Relaxed structures from a DFT study of Se on Sb's site at the intrinsic stacking fault on (111) in AlSb (F-43m)

They can include metastable forms, forms that only their symmetry keeps from distorting, and reference structures, such as a clean host or a free molecule. Many lattices were held, and may come from another functional. Learned potentials proposed many of the starting structures, and made any amorphous part.

A periodic cell with the fault and a point defect at one site (96 Al, 95 Sb and 1 Se atoms, charge +1), relaxed in r2SCAN:
192
Lattice="13.1117 -7.5701 0 0 15.1401 0 0 0 28.5801" pbc="T T T"
Sb 6.563 -3.79 2.665
Sb 10.927 -3.786 2.662
Sb -0.001 0 2.659
Sb 4.37 -0.001 2.662
Sb 8.741 0 2.653
Sb 2.184 3.784 2.662
Sb 6.548 3.78 2.665
Sb 10.926 3.785 2.662
Sb 0 7.579 2.665
Sb 4.37 7.57 2.653
Sb 8.741 7.569 2.662
Sb 2.185 11.355 2.662
Al 2.184 -1.261 3.549
Al 6.558 -1.263 3.543
Al 10.926 -1.259 3.543
Al 0 2.521 3.549
Al 8.739 2.522 3.543
Al 2.185 6.311 3.543
Al 6.553 6.307 3.543
Al 10.928 6.309 3.549
Al 4.372 10.092 3.543
Al 8.749 -5.052 3.562
Al 4.363 2.519 3.562
Al 0 10.102 3.562
Sb 8.754 -5.054 6.248
Sb 2.186 -1.262 6.233
Sb 6.56 -1.264 6.222
Sb 10.926 -1.257 6.222
Sb 0 2.524 6.233
Sb 4.358 2.516 6.248
Sb 8.737 2.52 6.222
Sb 2.186 6.313 6.222
Sb 6.552 6.306 6.222
Sb 10.925 6.308 6.233
Sb 0 10.108 6.248
Sb 4.374 10.091 6.222
Al 10.944 -6.319 7.137
Al 4.376 -2.527 7.105
Al 8.746 -2.522 7.113
Al 2.168 1.252 7.137
Al 6.554 1.257 7.113
Al 10.924 1.265 7.113
Al 4.366 5.047 7.113
Al 8.735 5.043 7.105
Al 0 5.053 7.105
Al 2.188 8.835 7.113
Al 6.558 8.827 7.113
Al 0 12.637 7.137
Sb 10.932 -6.311 9.839
Sb 4.379 -2.528 9.782
Sb 8.743 -2.52 9.792
Sb 2.18 1.259 9.839
Sb 6.559 1.259 9.792
Sb 10.924 1.261 9.792
Sb 4.37 5.05 9.792
Sb 8.734 5.042 9.782
Sb 0.001 5.056 9.782
Sb 2.189 8.831 9.792
Sb 6.554 8.829 9.792
Sb 0 12.624 9.84
Al 6.563 -3.788 10.685
Al 10.932 -3.77 10.682
Al 0.001 0.001 10.744
Al 4.382 -0.012 10.682
Al 8.742 0 10.695
Al 2.181 3.8 10.682
Al 6.551 3.781 10.685
Al 10.912 3.782 10.682
Al 0.001 7.577 10.685
Al 4.372 7.57 10.695
Al 8.731 7.558 10.682
Al 2.201 11.352 10.682
Sb 6.567 -3.791 13.372
Sb 10.962 -3.806 13.368
Se 0 0.001 13.384
Sb 4.336 -0.019 13.368
Sb 8.742 0 13.384
Sb 2.152 3.764 13.368
Sb 6.547 3.779 13.371
Sb 10.929 3.825 13.368
Sb 0.001 7.582 13.371
Sb 4.371 7.57 13.384
Sb 8.777 7.55 13.368
Sb 2.185 11.395 13.368
Al 10.965 -6.33 14.263
Al 4.388 -2.533 14.293
Al 8.755 -2.54 14.287
Al 2.147 1.238 14.262
Al 6.535 1.258 14.286
Al 10.936 1.281 14.286
Al 4.359 5.029 14.286
Al 8.726 5.037 14.293
Al 0.001 5.065 14.292
Al 6.578 8.828 14.286
Al 2.178 8.851 14.286
Al 0.001 12.663 14.262
Sb 10.953 -6.323 16.943
Sb 2.162 1.248 16.942
Sb 0.001 12.645 16.942
Sb 4.381 -2.529 16.969
Sb 8.747 -2.527 16.967
Sb 6.552 1.259 16.966
Sb 10.928 1.267 16.966
Sb 4.368 5.043 16.966
Sb 8.734 5.041 16.969
Sb 0.001 5.057 16.969
Sb 2.186 8.837 16.966
Sb 6.562 8.829 16.967
Al 6.566 -3.79 17.869
Al 10.935 -3.787 17.852
Al 0.002 0 17.895
Al 4.367 -0.005 17.851
Al 8.743 0 17.863
Al 2.18 3.783 17.851
Al 6.549 3.78 17.869
Al 10.927 3.791 17.851
Al 0.002 7.579 17.869
Al 4.372 7.57 17.862
Al 8.748 7.565 17.852
Al 2.188 11.362 17.852
Sb 6.556 -3.785 20.538
Sb 10.927 -3.793 20.526
Sb 4.365 0.003 20.526
Sb 8.742 -0.001 20.534
Sb 2.186 3.777 20.526
Sb 6.557 3.785 20.538
Sb 10.933 3.788 20.526
Sb 0.001 7.569 20.538
Sb 4.371 7.57 20.534
Sb 8.748 7.573 20.526
Sb 2.18 11.358 20.526
Sb 0.001 -0.001 20.556
Al 8.742 -5.047 21.429
Al 2.19 -1.265 21.435
Al 6.553 -1.259 21.423
Al 10.927 -1.267 21.423
Al 0.001 2.528 21.434
Al 4.371 2.523 21.429
Al 8.746 2.525 21.423
Al 2.187 6.303 21.423
Al 6.56 6.311 21.423
Al 10.923 6.305 21.434
Al 0.001 10.093 21.429
Al 4.367 10.095 21.423
Sb 8.742 -5.048 24.102
Sb 2.187 -1.263 24.108
Sb 6.554 -1.261 24.099
Sb 10.927 -1.265 24.099
Sb 0 2.525 24.108
Sb 4.37 2.522 24.102
Sb 8.743 2.524 24.099
Sb 2.185 6.305 24.099
Sb 6.558 6.309 24.099
Sb 10.925 6.307 24.108
Sb 0 10.093 24.102
Sb 4.368 10.094 24.1
Al 10.926 -6.309 24.997
Al 4.372 -2.525 24.999
Al 8.74 -2.523 24.992
Al 2.186 1.261 24.997
Al 6.557 1.262 24.992
Al 10.927 1.26 24.992
Al 0 5.048 24.999
Al 4.372 5.047 24.992
Al 8.74 5.045 24.999
Al 2.185 8.83 24.992
Al 6.555 8.832 24.992
Al 0 12.616 24.997
Sb 10.926 -6.309 27.672
Sb 4.373 -2.525 27.677
Sb 8.741 -2.525 27.669
Sb 2.185 1.261 27.672
Sb 6.555 1.261 27.669
Sb 10.926 1.262 27.669
Sb 0 5.049 27.676
Sb 4.37 5.046 27.669
Sb 8.738 5.045 27.676
Sb 2.185 8.832 27.669
Sb 6.556 8.831 27.669
Sb 0 12.616 27.672
Al 6.56 -3.788 28.565
Al 10.926 -3.785 28.562
Al 0 -0.001 28.561
Al 4.371 0 28.562
Al 8.741 -0.001 28.556
Al 2.186 3.785 28.562
Al 6.552 3.782 28.565
Al 10.926 3.784 28.562
Al 0 7.574 28.565
Al 4.37 7.57 28.556
Al 8.741 7.57 28.562
Al 2.185 11.354 28.562

A periodic cell with the fault and a point defect at one site (96 Al, 95 Sb and 1 Se atoms, charge +1), relaxed in r2SCAN:
192
Lattice="13.1117 -7.5701 0 0 15.1401 0 0 0 28.5801" pbc="T T T"
Sb 6.557 -3.785 2.661
Sb 10.925 -3.784 2.653
Sb 0 0 2.658
Sb 4.37 0 2.658
Sb 8.742 -0.001 2.661
Sb 2.185 3.785 2.658
Sb 6.557 3.786 2.654
Sb 10.925 3.785 2.661
Sb 0 7.571 2.661
Sb 4.37 7.571 2.661
Sb 8.74 7.569 2.661
Sb 2.185 11.354 2.653
Al 13.11 -5.046 3.546
Al 2.185 -1.263 3.546
Al 6.555 -1.261 3.549
Al 4.372 2.524 3.546
Al 2.185 6.308 3.549
Al 10.927 6.309 3.549
Al 8.743 -5.047 3.551
Al 10.928 -1.263 3.551
Al 8.739 2.523 3.551
Al 6.554 6.307 3.551
Al 0 10.096 3.551
Al 4.37 10.096 3.551
Sb 8.745 -5.049 6.23
Sb 13.11 -5.047 6.226
Sb 6.555 -1.262 6.227
Sb 10.93 -1.264 6.23
Sb 4.371 2.524 6.226
Sb 8.737 2.521 6.23
Sb 2.185 6.308 6.227
Sb 6.551 6.306 6.23
Sb 10.926 6.308 6.227
Sb 0 10.098 6.23
Sb 4.37 10.098 6.23
Sb 2.185 13.877 6.226
Al 10.931 -6.312 7.122
Al 4.371 -2.518 7.122
Al 8.741 -2.524 7.113
Al 2.185 1.261 7.108
Al 6.551 1.258 7.122
Al 10.926 1.261 7.113
Al 0.005 5.044 7.122
Al 4.365 5.044 7.122
Al 8.741 5.046 7.113
Al 2.185 8.832 7.113
Al 6.556 8.831 7.113
Al -0.001 12.622 7.122
Sb 10.934 -6.313 9.805
Sb 4.369 -2.516 9.805
Sb 8.738 -2.523 9.79
Sb 2.185 1.261 9.792
Sb 6.548 1.258 9.805
Sb 10.926 1.261 9.791
Sb 0.006 5.041 9.805
Sb 4.363 5.041 9.805
Sb 8.743 5.048 9.79
Sb 2.185 8.828 9.79
Sb 6.555 8.831 9.791
Sb 0.001 12.625 9.805
Al 6.555 -3.786 10.686
Al 10.923 -3.784 10.681
Al 0.014 0.008 10.711
Al 4.357 0.007 10.71
Al 8.741 0 10.686
Al 2.185 3.769 10.711
Al 6.559 3.786 10.681
Al 10.927 3.784 10.686
Al -0.001 7.569 10.686
Al 4.371 7.569 10.686
Al 8.741 7.57 10.686
Al 2.185 11.351 10.681
Sb 10.919 -3.781 13.37
Sb 0.005 0.002 13.425
Sb 4.365 0.002 13.424
Sb 8.742 -0.001 13.377
Sb 2.185 3.778 13.425
Sb 6.564 3.789 13.37
Sb 10.926 3.783 13.376
Sb -0.001 7.57 13.377
Sb 4.371 7.57 13.377
Sb 8.74 7.57 13.377
Sb 2.185 11.345 13.37
Sb 6.556 11.353 13.377
Al 10.916 -6.297 14.271
Al 8.736 -2.521 14.277
Al 13.096 -2.521 14.271
Al 2.186 1.261 14.329
Al 6.566 1.273 14.271
Al 10.926 1.261 14.278
Al 4.386 5.049 14.271
Al 8.746 5.049 14.276
Al 2.185 8.825 14.277
Al 6.556 8.831 14.278
Al 0.005 12.601 14.271
Al 4.365 12.601 14.271
Sb 10.962 -6.29 16.957
Sb 4.338 -2.504 16.957
Sb 8.733 -2.519 16.963
Se 2.187 1.262 16.965
Sb 6.523 1.281 16.957
Sb 10.927 1.262 16.966
Sb 0.001 5.008 16.957
Sb 4.371 5.008 16.956
Sb 8.751 5.052 16.963
Sb 2.186 8.821 16.963
Sb 6.556 8.831 16.966
Sb 0.034 12.637 16.957
Al 0.04 0.022 17.841
Al 4.334 0.021 17.841
Al 2.186 3.741 17.842
Al 6.543 -3.771 17.867
Al 10.913 -3.777 17.877
Al 8.723 0.004 17.866
Al 6.571 3.794 17.877
Al 10.941 3.799 17.866
Al 0.006 7.552 17.867
Al 4.366 7.552 17.866
Al 8.761 7.575 17.866
Al 2.186 11.338 17.877
Sb 10.921 -3.781 20.544
Sb 0.032 0.018 20.511
Sb 4.34 0.019 20.511
Sb 8.738 0.007 20.534
Sb 13.108 -0.006 20.535
Sb 2.186 3.749 20.511
Sb 6.563 3.789 20.544
Sb 10.934 3.785 20.534
Sb 4.375 7.564 20.535
Sb 8.745 7.577 20.534
Sb 2.186 11.348 20.544
Sb 6.549 11.355 20.535
Al 8.736 -5.043 21.436
Al 13.104 -5.041 21.438
Al 6.546 -1.255 21.402
Al 10.921 -1.259 21.436
Al 4.38 2.529 21.438
Al 8.747 2.527 21.435
Al 2.186 6.296 21.402
Al 6.562 6.312 21.436
Al 10.937 6.315 21.402
Al 0.001 10.087 21.436
Al 4.371 10.087 21.436
Al 2.186 13.868 21.438
Sb 8.738 -5.044 24.106
Sb 2.186 -1.261 24.107
Sb 6.544 -1.254 24.082
Sb 10.923 -1.259 24.106
Sb 0.001 2.524 24.107
Sb 4.371 2.524 24.107
Sb 8.745 2.526 24.106
Sb 2.186 6.295 24.082
Sb 6.56 6.311 24.106
Sb 10.939 6.316 24.081
Sb 0.001 10.09 24.106
Sb 4.371 10.09 24.106
Al 10.925 -6.307 24.995
Al 4.372 -2.525 24.995
Al 8.731 -2.517 24.988
Al 2.186 1.262 25
Al 6.559 1.263 24.995
Al 10.927 1.262 25.003
Al -0.001 5.049 24.995
Al 4.373 5.049 24.995
Al 8.752 5.053 24.987
Al 2.186 8.821 24.988
Al 6.556 8.832 25.003
Al 0 12.615 24.995
Sb 10.926 -6.308 27.669
Sb 4.372 -2.523 27.669
Sb 8.736 -2.52 27.664
Sb 2.185 1.262 27.672
Sb 6.557 1.262 27.669
Sb 10.927 1.262 27.676
Sb 0 5.048 27.669
Sb 4.371 5.048 27.669
Sb 8.747 5.05 27.664
Sb 2.185 8.826 27.664
Sb 6.556 8.832 27.676
Sb -0.001 12.617 27.669
Al 6.556 -3.784 28.565
Al 10.923 -3.782 28.555
Al 0 0 28.562
Al 4.371 0 28.562
Al 8.741 0 28.565
Al 2.186 3.786 28.562
Al 6.559 3.788 28.555
Al 10.927 3.786 28.565
Al 0.001 7.571 28.565
Al 4.371 7.571 28.565
Al 8.742 7.571 28.565
Al 2.186 11.352 28.555

A periodic cell with the fault and a point defect at one site (96 Al, 95 Sb and 1 Se atoms, charge +1), relaxed in r2SCAN:
192
Lattice="13.1117 -7.5701 0 0 15.1401 0 0 0 28.5801" pbc="T T T"
Sb 6.559 -3.787 2.656
Sb 10.939 -3.792 2.68
Sb -0.001 0 2.663
Sb 4.372 0 2.662
Sb 8.744 -0.001 2.656
Sb 2.186 3.786 2.662
Sb 6.544 3.778 2.68
Sb 10.924 3.783 2.656
Sb 0 7.574 2.656
Sb 4.371 7.574 2.656
Sb 8.738 7.569 2.656
Sb 2.186 11.37 2.68
Al 6.56 -1.264 3.54
Al 10.93 -1.261 3.546
Al 8.741 2.52 3.546
Al 13.11 2.526 3.546
Al 2.186 6.313 3.54
Al 6.553 6.309 3.546
Al 10.923 6.306 3.54
Al 4.373 10.096 3.546
Al 8.743 10.09 3.546
Al 2.186 -1.24 3.567
Al 0.019 2.513 3.567
Al 4.353 2.513 3.567
Sb 6.56 -1.264 6.219
Sb 10.926 -1.259 6.226
Sb 8.744 2.523 6.226
Sb 13.11 2.521 6.226
Sb 2.186 6.313 6.219
Sb 6.557 6.311 6.226
Sb 10.923 6.306 6.219
Sb 4.373 10.091 6.226
Sb 8.739 10.093 6.226
Sb 2.186 -1.252 6.269
Sb 0.009 2.519 6.269
Sb 4.363 2.519 6.269
Al 4.382 -2.528 7.109
Al 8.744 -2.524 7.112
Al 6.565 1.255 7.109
Al 10.927 1.262 7.123
Al 8.74 5.046 7.112
Al 13.102 5.043 7.109
Al 0.002 5.058 7.109
Al 4.37 5.058 7.109
Al 2.186 8.834 7.112
Al 6.557 8.832 7.123
Al 10.918 8.825 7.109
Al 2.186 1.262 7.175
Sb 10.961 -6.294 9.783
Sb 4.342 -2.502 9.783
Sb 8.734 -2.519 9.787
Se 2.186 1.262 9.799
Sb 6.522 1.276 9.783
Sb 10.926 1.262 9.799
Sb 0.005 5.01 9.783
Sb 4.366 5.01 9.783
Sb 8.749 5.051 9.787
Sb 2.185 8.823 9.787
Sb 6.556 8.831 9.799
Sb 0.03 12.639 9.783
Al 6.546 -3.769 10.7
Al 10.914 -3.778 10.7
Al 0.039 0.022 10.679
Al 4.333 0.022 10.679
Al 8.722 0.001 10.7
Al 2.186 3.741 10.679
Al 6.569 3.792 10.7
Al 10.938 3.802 10.7
Al 0.009 7.553 10.7
Al 4.362 7.553 10.7
Al 8.761 7.571 10.7
Al 2.186 11.341 10.7
Sb 6.553 -3.783 13.38
Sb 10.919 -3.781 13.378
Sb 0.025 0.014 13.358
Sb 4.346 0.014 13.358
Sb 8.737 0.001 13.38
Sb 2.185 3.756 13.358
Sb 6.563 3.789 13.378
Sb 10.93 3.787 13.38
Sb 0 7.566 13.38
Sb 4.37 7.566 13.38
Sb 8.745 7.571 13.38
Sb 2.185 11.346 13.378
Al 10.93 -6.304 14.269
Al 8.734 -2.52 14.288
Al 13.109 -2.529 14.269
Al 2.185 1.261 14.315
Al 6.552 1.266 14.269
Al 10.926 1.262 14.283
Al 4.372 5.041 14.269
Al 8.747 5.05 14.288
Al 2.185 8.824 14.288
Al 6.555 8.831 14.283
Al 0.005 12.618 14.269
Al 4.364 12.617 14.269
Sb 10.932 -6.311 16.955
Sb 4.371 -2.517 16.955
Sb 8.742 -2.524 16.968
Sb 2.186 1.262 16.988
Sb 6.551 1.259 16.955
Sb 10.927 1.262 16.966
Sb 0.005 5.044 16.955
Sb 4.366 5.044 16.955
Sb 8.74 5.046 16.968
Sb 2.185 8.833 16.968
Sb 6.556 8.832 16.966
Sb 0 12.623 16.955
Al 6.554 -3.783 17.859
Al 10.931 -3.787 17.855
Al 4.375 -0.002 17.869
Al 8.739 0.001 17.859
Al 2.186 3.79 17.869
Al 6.552 3.783 17.855
Al 10.929 3.787 17.859
Al 0.001 7.568 17.859
Al 4.371 7.568 17.859
Al 8.744 7.571 17.859
Al 13.108 7.568 17.869
Al 2.186 11.36 17.855
Sb 6.554 -3.784 20.533
Sb 10.927 -3.786 20.529
Sb 4.372 -0.001 20.541
Sb 8.739 0.001 20.533
Sb 2.185 3.787 20.541
Sb 6.555 3.784 20.529
Sb 10.928 3.786 20.533
Sb 0 7.568 20.533
Sb 4.37 7.568 20.533
Sb 8.743 7.571 20.533
Sb 13.11 7.569 20.541
Sb 2.185 11.356 20.529
Al 8.741 -5.045 21.424
Al 2.185 -1.263 21.428
Al 6.558 -1.263 21.432
Al 10.925 -1.262 21.424
Al -0.001 2.524 21.428
Al 4.372 2.524 21.428
Al 8.741 2.525 21.424
Al 2.185 6.311 21.432
Al 6.557 6.308 21.424
Al 10.924 6.307 21.432
Al 0.001 10.093 21.424
Al 4.369 10.093 21.424
Sb 8.742 -5.046 24.101
Sb 2.185 -1.262 24.104
Sb 6.558 -1.263 24.109
Sb 10.927 -1.262 24.101
Sb -0.001 2.524 24.104
Sb 4.371 2.524 24.104
Sb 8.74 2.524 24.101
Sb 2.185 6.312 24.109
Sb 6.556 6.308 24.101
Sb 10.924 6.307 24.109
Sb 0.001 10.094 24.101
Sb 4.37 10.094 24.101
Al 10.926 -6.308 24.995
Al 4.37 -2.523 24.995
Al 8.745 -2.525 24.998
Al 2.185 1.262 24.991
Al 6.556 1.262 24.995
Al 10.927 1.262 24.988
Al 0 5.047 24.995
Al 4.371 5.047 24.995
Al 8.737 5.045 24.998
Al 2.185 8.837 24.998
Al 6.556 8.832 24.988
Al 0 12.617 24.995
Sb 10.927 -6.308 27.674
Sb 4.371 -2.523 27.674
Sb 8.748 -2.527 27.678
Sb 2.185 1.262 27.67
Sb 6.556 1.262 27.674
Sb 10.927 1.262 27.666
Sb 0 5.047 27.674
Sb 4.37 5.047 27.674
Sb 8.734 5.043 27.678
Sb 2.185 8.84 27.678
Sb 6.556 8.832 27.666
Sb 0 12.617 27.674
Al 6.558 -3.786 28.557
Al 10.934 -3.789 28.574
Al 0.002 0.001 28.56
Al 4.369 0.001 28.559
Al 8.743 -0.001 28.557
Al 2.186 3.784 28.559
Al 6.549 3.781 28.574
Al 10.925 3.784 28.557
Al 0 7.573 28.557
Al 4.371 7.573 28.557
Al 8.739 7.569 28.557
Al 2.186 11.364 28.574

A periodic cell with the fault and a point defect at one site (96 Al, 95 Sb and 1 Se atoms, charge +1), relaxed in r2SCAN:
192
Lattice="13.1117 -7.5701 0 0 15.1401 0 0 0 28.5801" pbc="T T T"
Al 0.002 -0.001 0.033
Sb 10.933 -3.821 2.648
Sb 4.339 0.015 2.648
Sb 2.182 3.748 2.648
Sb 10.957 3.807 2.648
Sb 8.776 7.584 2.648
Sb 2.158 11.376 2.648
Sb 6.551 -3.781 2.656
Se 0.003 -0.002 2.659
Sb 8.743 0 2.662
Sb 6.564 3.789 2.656
Sb 0.001 7.562 2.656
Sb 4.372 7.57 2.662
Al 2.15 -1.241 3.536
Al 0.002 2.477 3.535
Al 10.967 6.331 3.536
Al 8.732 -5.04 3.562
Al 6.539 -1.259 3.558
Al 10.935 -1.279 3.558
Al 4.383 2.53 3.562
Al 8.754 2.538 3.558
Al 2.18 6.291 3.558
Al 6.576 6.311 3.558
Al 0.001 10.081 3.562
Al 4.361 10.108 3.558
Sb 8.736 -5.042 6.231
Sb 6.553 -1.255 6.227
Sb 10.924 -1.266 6.227
Sb 2.155 -1.242 6.205
Sb 0 2.488 6.204
Sb 4.376 2.528 6.231
Sb 8.748 2.525 6.227
Sb 2.188 6.304 6.227
Sb 6.56 6.316 6.227
Sb 10.958 6.328 6.205
Sb 0 10.089 6.231
Sb 4.364 10.095 6.227
Al 10.917 -6.301 7.13
Al 4.361 -2.516 7.097
Al 8.736 -2.52 7.125
Al 2.195 1.269 7.13
Al 6.56 1.267 7.125
Al 10.928 1.258 7.125
Al 0 5.036 7.096
Al 4.376 5.05 7.125
Al 8.752 5.054 7.096
Al 2.184 8.828 7.125
Al 6.552 8.837 7.125
Al 0 12.607 7.13
Sb 10.926 -6.306 9.797
Sb 4.358 -2.514 9.775
Sb 8.737 -2.52 9.795
Sb 2.184 1.264 9.797
Sb 6.558 1.266 9.795
Sb 10.926 1.26 9.795
Sb -0.001 5.035 9.774
Sb 4.373 5.05 9.795
Sb 8.752 5.056 9.774
Sb 2.184 8.831 9.795
Sb 6.552 8.836 9.795
Sb -0.001 12.619 9.797
Al 6.546 -3.777 10.684
Al 10.924 -3.781 10.692
Al -0.001 0.002 10.697
Al 4.372 0.003 10.692
Al 8.74 0.002 10.696
Al 2.186 3.789 10.692
Al 6.565 3.793 10.684
Al 10.925 3.785 10.692
Al -0.001 7.561 10.684
Al 4.37 7.573 10.696
Al 8.739 7.573 10.692
Al 2.185 11.355 10.692
Sb 13.11 -7.568 13.38
Sb 6.55 -3.78 13.372
Sb 10.925 -3.782 13.377
Sb 4.369 0.001 13.377
Sb 8.739 0.002 13.38
Sb 13.11 -0.003 13.371
Sb 2.183 3.788 13.377
Sb 6.558 3.79 13.371
Sb 10.924 3.787 13.377
Sb 4.369 7.572 13.38
Sb 8.739 7.571 13.377
Sb 2.185 11.357 13.377
Al 10.924 -6.306 14.278
Al 4.368 -2.521 14.283
Al 8.737 -2.523 14.276
Al 13.11 -2.522 14.283
Al 2.184 1.264 14.278
Al 6.554 1.266 14.276
Al 10.927 1.263 14.276
Al 4.371 5.047 14.276
Al 8.739 5.049 14.283
Al 13.11 5.048 14.278
Al 2.181 8.833 14.276
Al 6.554 8.836 14.276
Sb 10.925 -6.307 16.965
Sb 4.371 -2.523 16.971
Sb 8.74 -2.523 16.964
Sb 2.185 1.264 16.965
Sb 6.554 1.264 16.964
Sb 10.927 1.264 16.964
Sb 4.37 5.047 16.964
Sb 8.739 5.047 16.971
Sb -0.001 5.05 16.971
Sb 2.183 8.834 16.964
Sb 6.556 8.834 16.964
Sb -0.001 12.618 16.965
Al 6.558 -3.785 17.863
Al 10.925 -3.784 17.86
Al -0.001 0.002 17.856
Al 4.37 0.002 17.86
Al 8.74 0.002 17.854
Al 2.185 3.786 17.86
Al 6.552 3.785 17.863
Al 10.926 3.786 17.86
Al -0.001 7.575 17.863
Al 4.37 7.572 17.854
Al 8.74 7.573 17.86
Al 2.184 11.356 17.86
Sb 6.562 -3.788 20.542
Sb 10.926 -3.785 20.538
Sb 0 0 20.534
Sb 4.37 0 20.538
Sb 8.741 0 20.531
Sb 2.184 3.785 20.538
Sb 6.549 3.782 20.542
Sb 10.926 3.786 20.538
Sb -0.001 7.578 20.542
Sb 4.37 7.57 20.531
Sb 8.741 7.57 20.538
Sb 2.185 11.356 20.538
Al 8.748 -5.05 21.437
Al 2.184 -1.261 21.424
Al 6.557 -1.262 21.422
Al 10.926 -1.259 21.422
Al 0 2.522 21.424
Al 4.363 2.52 21.437
Al 8.739 2.523 21.422
Al 2.185 6.311 21.422
Al 6.554 6.308 21.422
Al 10.927 6.309 21.424
Al 0 10.102 21.437
Al 4.372 10.093 21.422
Sb 8.754 -5.054 24.123
Sb 2.187 -1.263 24.107
Sb 6.559 -1.264 24.101
Sb 10.927 -1.259 24.101
Sb 0.001 2.524 24.106
Sb 4.359 2.516 24.123
Sb 8.739 2.521 24.101
Sb 2.186 6.311 24.101
Sb 6.554 6.306 24.101
Sb 10.926 6.307 24.107
Sb 0.001 10.107 24.123
Sb 4.374 10.091 24.101
Al 10.945 -6.319 25.009
Al 4.375 -2.526 24.986
Al 8.745 -2.523 24.991
Al 2.168 1.251 25.009
Al 6.556 1.258 24.991
Al 10.925 1.264 24.991
Al 4.368 5.047 24.991
Al 8.738 5.044 24.986
Al 0.001 5.051 24.986
Al 2.188 8.834 24.991
Al 6.558 8.828 24.991
Al 0.001 12.637 25.009
Sb 10.936 -6.314 27.711
Sb 4.376 -2.527 27.665
Sb 8.741 -2.522 27.671
Sb 2.18 1.257 27.711
Sb 6.56 1.261 27.67
Sb 10.927 1.258 27.67
Sb 4.374 5.048 27.67
Sb 8.739 5.044 27.665
Sb 0.001 5.051 27.665
Sb 2.188 8.828 27.67
Sb 6.555 8.831 27.67
Sb 0.002 12.625 27.711
Al 6.56 -3.787 28.56
Al 10.929 -3.775 28.553
Al 4.381 -0.007 28.553
Al 8.743 -0.001 28.566
Al 2.186 3.795 28.553
Al 6.555 3.783 28.56
Al 10.918 3.78 28.553
Al 0.002 7.572 28.56
Al 4.372 7.569 28.566
Al 8.734 7.563 28.553
Al 2.197 11.35 28.553
